Relaxed crystal structures

ScTe (P63/mmc), relaxed in PBE:
{"group": "P6_3/mmc", "cell": {"a": 4.134, "c": 13.783}, "sites": [["Sc", "4f", "1/3", "2/3", 0.6189], ["Te", "2a", 0, 0, 0], ["Te", "2c", "1/3", "2/3", 0.25]]}

YTe (P63/mmc), relaxed in PBE:
{"group": "P6_3/mmc", "cell": {"a": 4.288, "c": 14.781}, "sites": [["Y", "4f", "1/3", "2/3", 0.6181], ["Te", "2a", 0, 0, 0], ["Te", "2c", "1/3", "2/3", 0.25]]}

LaTe (P63/mmc), relaxed in PBE:
{"group": "P6_3/mmc", "cell": {"a": 4.512, "c": 15.652}, "sites": [["La", "4f", "1/3", "2/3", 0.6181], ["Te", "2a", 0, 0, 0], ["Te", "2c", "1/3", "2/3", 0.25]]}

KLaTe2 (P63/mmc), relaxed in PBE:
{"group": "P6_3/mmc", "cell": {"a": 4.71, "c": 16.581}, "sites": [["Te", "4f", "1/3", "2/3", 0.6074], ["La", "2a", 0, 0, 0], ["K", "2c", "1/3", "2/3", 0.25]]}

BaTe (P63/mmc), relaxed in PBE:
{"group": "P6_3/mmc", "cell": {"a": 4.941, "c": 16.798}, "sites": [["Ba", "4f", "1/3", "2/3", 0.6229], ["Te", "2a", 0, 0, 0], ["Te", "2c", "1/3", "2/3", 0.25]]}

EuTe (P63/mmc), relaxed in PBE:
{"group": "P6_3/mmc", "cell": {"a": 4.597, "c": 15.461}, "sites": [["Eu", "4f", "1/3", "2/3", 0.6223], ["Te", "2a", 0, 0, 0], ["Te", "2c", "1/3", "2/3", 0.25]]}

BaSrTe2 (P63/mmc), relaxed in PBE:
{"group": "P6_3/mmc", "cell": {"a": 4.804, "c": 16.313}, "sites": [["Te", "4f", "1/3", "2/3", 0.6175], ["Sr", "2a", 0, 0, 0], ["Ba", "2c", "1/3", "2/3", 0.25]]}

BaLaTe2 (P63/mmc), relaxed in PBE:
{"group": "P6_3/mmc", "cell": {"a": 4.683, "c": 16.12}, "sites": [["Te", "4f", "1/3", "2/3", 0.614], ["La", "2a", 0, 0, 0], ["Ba", "2c", "1/3", "2/3", 0.25]]}

YbTe (P63/mmc), relaxed in PBE:
{"group": "P6_3/mmc", "cell": {"a": 4.444, "c": 14.789}, "sites": [["Yb", "4f", "1/3", "2/3", 0.6224], ["Te", "2a", 0, 0, 0], ["Te", "2c", "1/3", "2/3", 0.25]]}
